Relaxed surfaces of Zr2CuGe4 (Amm2)

Miller indices refer to the conventional cell with roughly a = 3.9 Å, b = 3.9 Å, c = 16.1 Å. A slab's termination, or an adsorbate's site, needn't be the most stable one. Unless it was free, the lattice is the bulk crystal's, which may come from another functional.

A (113) slab (5 Cu, 20 Ge and 10 Zr atoms), relaxed in r2SCAN+rVV10 with the first 9 atoms held:
35
Lattice="5.5271 0 0 1.5613 8.9656 0 0 0 25.8258" pbc="T T F"
Ge 2.644 5.181 10.979
Cu 5.288 1.926 12.398
Zr 2.524 2.933 12.922
Ge 1.202 5.861 12.89
Ge 1.083 0.047 12.975
Ge 3.846 0.084 12.994
Zr 3.966 6.474 13.21
Ge 5.288 3.905 13.428
Cu 2.405 0.651 14.846
Ge 1.814 2.506 7.332
Cu 5.948 4.234 7.917
Ge 1.607 8.348 7.946
Ge 5.572 6.502 7.977
Ge 4.151 2.788 8.107
Zr 2.858 5.639 8.287
Zr 2.779 0.093 8.513
Cu 2.26 3.264 9.7
Ge 4.086 1.55 10.391
Ge 4.247 6.997 10.378
Ge 1.326 1.319 10.628
Zr 5.283 4.248 10.632
Zr 1.388 7.79 10.792
Zr 5.192 1.688 15.349
Ge 3.94 4.769 15.303
Zr 1.196 5.277 15.608
Ge 5.504 7.879 15.569
Ge 2.533 7.821 15.694
Ge 2.46 2.711 15.819
Zr 2.46 0.435 17.63
Zr 3.98 3.993 17.796
Ge 5.279 6.622 17.89
Ge 1.246 3.301 18.012
Ge 2.74 6.525 18.042
Ge 5.077 1.503 18.272
Cu 6.824 8.24 18.601

A (113) slab (10 Cu, 40 Ge and 20 Zr atoms), relaxed in r2SCAN+rVV10 with the first 28 atoms held:
70
Lattice="5.5271 0 0 -2.4046 17.9311 0 0 0 27.2438" pbc="T T F"
Cu -0.239 1.926 12.398
Cu 1.322 10.892 12.398
Zr 2.524 2.933 12.922
Ge 1.202 5.861 12.89
Zr -1.442 11.899 12.922
Ge 2.764 14.827 12.89
Ge 1.083 0.047 12.975
Ge 3.846 0.084 12.994
Ge -0.12 9.049 12.994
Ge 2.644 9.012 12.975
Zr 3.966 6.474 13.21
Zr 0 15.439 13.21
Ge -0.239 3.905 13.428
Ge 1.322 12.871 13.428
Cu 2.405 0.651 14.846
Cu 3.966 9.616 14.846
Ge 3.846 4.586 15.339
Ge -0.12 13.551 15.339
Zr 5.168 1.658 15.371
Ge -0.239 7.737 15.424
Ge 2.524 7.774 15.443
Zr 1.202 10.623 15.371
Ge -1.442 16.739 15.443
Ge 1.322 16.702 15.424
Zr 1.083 5.198 15.658
Zr 2.644 14.164 15.658
Ge 2.405 2.63 15.877
Ge 3.966 11.595 15.877
Ge 1.659 2.372 7.328
Ge 3.009 11.781 7.791
Cu 0.291 4.148 7.902
Ge 1.504 8.29 7.925
Ge 0.172 11.837 7.944
Ge -0.069 6.432 8.04
Ge 2.953 17.047 7.961
Ge 4.031 2.661 8.084
Ge 1.426 15.036 8.202
Zr 2.744 5.584 8.305
Zr -1.313 14.439 8.374
Zr 4.233 9.032 8.527
Zr 0.237 17.872 8.511
Cu 2.145 3.182 9.641
Cu -1.382 12.055 9.935
Ge 0.363 10.43 10.19
Ge 3.908 1.468 10.445
Ge 4.158 6.954 10.404
Ge 0.176 15.908 10.423
Ge 1.134 1.265 10.499
Zr 1.42 13.174 10.535
Zr -0.347 4.185 10.62
Ge 2.931 10.242 10.664
Zr 1.344 7.738 10.798
Zr 2.867 16.683 10.81
Ge 2.503 5.042 10.968
Ge -1.335 14.032 11.057
Cu 1.125 8.297 17.381
Cu 2.719 17.196 17.535
Zr 2.312 0.265 17.577
Cu -0.516 6.538 17.62
Zr 3.847 9.37 17.582
Zr 3.844 3.921 17.907
Zr -0.108 12.915 17.875
Ge 1.142 15.46 17.929
Ge 1.138 2.857 18.04
Ge 2.723 6.611 18.002
Ge 2.669 12.147 18.041
Ge -1.337 15.431 18.12
Ge 0.975 10.361 18.372
Ge 4.841 1.348 18.46
Ge 0.901 5.147 18.941

A (001) slab (4 Cu, 16 Ge and 8 Zr atoms), relaxed in r2SCAN+rVV10 with the first 14 atoms held:
28
Lattice="3.992 0 0 0 7.6454 0 0 0 30.9452" pbc="T T F"
Ge 1.996 0 12.618
Ge 1.996 3.823 12.618
Zr 0 1.911 13.309
Zr 0 5.734 13.309
Ge 0 0 15.452
Ge 1.996 1.911 15.494
Ge 0 3.823 15.452
Ge 1.996 5.734 15.494
Cu 0 1.911 16.852
Cu 0 5.734 16.852
Zr 1.996 0 17.987
Zr 1.996 3.823 17.987
Ge 0 1.911 19.083
Ge 0 5.734 19.083
Ge 0 1.7 7.894
Ge 1.996 0.112 8.164
Cu 0 6.335 8.265
Cu 0 3.936 8.649
Zr 1.996 5.73 10.239
Zr 1.996 1.916 10.318
Ge 0 0.006 10.653
Ge 0 3.824 10.943
Ge 1.996 1.891 20.92
Zr 0 3.873 21.112
Zr 0 7.565 21.063
Ge 1.996 5.765 21.78
Ge 0 1.813 23.164
Ge 1.996 0.105 23.409

A (001) slab (6 Cu, 24 Ge and 12 Zr atoms), relaxed in r2SCAN+rVV10 with the first 10 atoms held:
42
Lattice="3.992 0 0 0 7.6454 0 0 0 38.8969" pbc="T T F"
Cu 0 1.911 16.852
Cu 0 5.734 16.852
Zr 1.996 0 17.987
Zr 1.996 3.823 17.987
Ge 0 1.911 19.083
Ge 0 5.734 19.083
Ge 1.996 1.911 20.569
Ge 1.996 5.734 20.569
Zr 0 0 21.26
Zr 0 3.823 21.26
Ge 0 1.734 7.818
Ge 1.996 0.144 8.128
Cu 0 6.327 8.237
Cu 0 3.929 8.689
Zr 1.996 5.747 10.22
Zr 1.996 1.968 10.297
Ge 0 0.053 10.495
Ge 0 3.867 10.993
Ge 1.996 0.01 12.44
Ge 1.996 3.858 12.676
Zr 0 1.926 13.323
Zr 0 5.785 13.325
Ge 0 0.018 15.449
Ge 0 3.838 15.439
Ge 1.996 1.95 15.48
Ge 1.996 5.807 15.482
Ge 0 1.927 23.41
Ge 0 5.732 23.413
Ge 1.996 7.632 23.449
Ge 1.996 3.811 23.455
Cu 0 0.002 24.807
Cu 0 3.854 24.846
Zr 1.996 1.913 25.841
Zr 1.996 5.748 25.948
Ge 0 0.062 27.066
Ge 0 3.755 27.114
Ge 1.996 7.614 28.947
Zr 0 5.664 29.031
Zr 0 1.944 29.125
Ge 1.996 3.867 29.754
Ge 0 7.524 31.158
Ge 1.996 5.822 31.43

A (126) slab (8 Cu, 32 Ge and 16 Zr atoms), relaxed in r2SCAN+rVV10 with the first 21 atoms held:
56
Lattice="8.852 0 0 -2.4763 9.4856 0 0 0 25.8795" pbc="T T F"
Ge 3.302 2.342 10.925
Ge 5.102 4.058 11.013
Zr 5.927 0.953 11.05
Ge 4.277 7.409 11.136
Cu 6.077 9.017 11.154
Ge 6.902 6.904 11.835
Zr 7.728 4.167 12.112
Ge -0.299 1.402 12.37
Zr 2.327 0.014 12.495
Ge 1.501 3.118 12.458
Ge 0.676 6.469 12.581
Cu 2.476 8.077 12.599
Ge 3.302 5.964 13.281
Zr 4.127 3.227 13.557
Ge 4.953 0.462 13.815
Ge 6.753 2.178 13.903
Zr 5.102 8.559 13.941
Ge 5.927 5.529 14.026
Cu -1.124 7.137 14.044
Ge -0.299 5.024 14.726
Zr 0.527 2.287 15.003
Ge 4.254 0.183 7.279
Ge 1.925 1.026 7.437
Ge 1.559 4.24 7.861
Ge 3.398 5.931 8.091
Zr 0.816 7.061 8.088
Cu 6.139 1.089 8.292
Zr 4.026 3.026 8.435
Ge 4.919 8.709 8.873
Ge 6.773 3.181 9.134
Ge -1.348 8.621 9.173
Zr 5.939 6.06 9.39
Ge -0.26 4.933 9.499
Cu 3.222 0.45 9.559
Zr 0.587 2.017 9.757
Ge 1.51 7.945 10.467
Zr 2.399 5.13 10.717
Ge 3.139 1.278 15.259
Zr 1.502 7.62 15.31
Ge -1.239 9.028 15.294
Cu 4.083 6.084 15.454
Ge 2.114 4.618 15.578
Ge 4.993 4.012 16.269
Zr 5.795 1.323 16.388
Zr 6.814 6.59 16.682
Ge 4.302 7.993 16.779
Ge 7.51 3.637 16.882
Ge 8.472 0.396 17.179
Zr 2.425 0.43 17.645
Ge 1.613 3.167 17.845
Zr 3.086 5.668 17.974
Ge 0.44 7.15 17.997
Ge 2.392 8.591 18.244
Cu 0.051 4.906 18.261
Ge 4.071 2.876 18.406
Cu 5.777 4.784 18.457

A (102) slab (4 Cu, 16 Ge and 8 Zr atoms), relaxed in r2SCAN+rVV10 with the first 10 atoms held:
28
Lattice="3.8227 0 0 1.9114 8.8975 0 0 0 28.2695" pbc="T T F"
Zr 1.911 6.66 12.044
Zr 1.911 2.839 12.36
Ge 3.823 8.575 13.006
Ge 3.823 5.147 13.518
Cu 3.823 0.929 13.634
Ge 3.823 2.923 14.635
Ge 1.911 7.717 14.809
Zr 1.911 4.869 15.612
Zr 1.911 1.048 15.927
Ge 3.823 6.784 16.574
Ge 3.82 2.824 7.368
Ge 3.819 6.39 7.614
Ge 1.909 1.57 8.53
Zr 1.91 8.271 8.725
Zr 1.909 4.643 8.97
Cu 3.822 2.439 9.863
Ge 3.822 6.793 10.046
Ge 3.821 4.444 11.038
Ge 3.819 0.589 11.249
Ge 3.823 3.607 17.194
Cu 1.911 7.984 17.165
Ge 3.822 1.229 18.058
Ge 1.91 6.037 18.731
Zr 1.911 3.166 19.148
Zr 3.823 8.33 19.157
Ge 3.822 5.487 20.364
Ge 3.822 1.273 20.532
Cu 1.911 7.404 20.838

A (108) slab (6 Cu, 24 Ge and 12 Zr atoms), relaxed in r2SCAN+rVV10 with the first 17 atoms held:
42
Lattice="3.8227 0 0 1.9114 17.8384 0 0 0 25.8094" pbc="T T F"
Zr 3.823 11.333 10.92
Ge 1.911 15.862 11.059
Ge 1.911 9.239 11.191
Ge 3.823 14.094 11.986
Cu 3.823 16.486 12.312
Zr 3.823 0.941 12.439
Ge 1.911 3.216 12.53
Zr 3.823 7.76 12.7
Ge 1.911 12.289 12.838
Ge 1.911 5.665 12.971
Ge 3.823 10.52 13.766
Cu 3.823 12.913 14.092
Zr 1.911 15.206 14.218
Ge 3.823 17.481 14.31
Zr 3.823 4.186 14.479
Ge 1.911 8.715 14.618
Ge 1.911 2.092 14.75
Ge 3.823 5.072 7.518
Ge 1.911 3.482 8.441
Cu 1.911 5.925 8.616
Ge 1.911 10.101 8.771
Ge 3.823 1.563 8.984
Ge 1.911 12.586 9.16
Zr 3.823 8.049 9.26
Zr 3.823 14.53 9.433
Ge 3.823 17.568 9.962
Cu 1.911 2.132 10.491
Ge 1.911 6.672 10.73
Zr 3.823 4.483 10.756
Ge 3.823 7.014 15.542
Cu 3.823 9.566 15.867
Zr 1.911 11.705 15.966
Ge 3.823 14.236 15.97
Zr 3.823 0.618 16.133
Ge 1.911 4.773 16.738
Ge 3.823 16.852 17.344
Ge 3.823 3.217 17.364
Zr 1.911 8.256 17.432
Cu 3.823 5.957 17.641
Zr 1.911 14.92 17.761
Ge 3.823 10.313 18.063
Ge 3.823 12.808 18.105
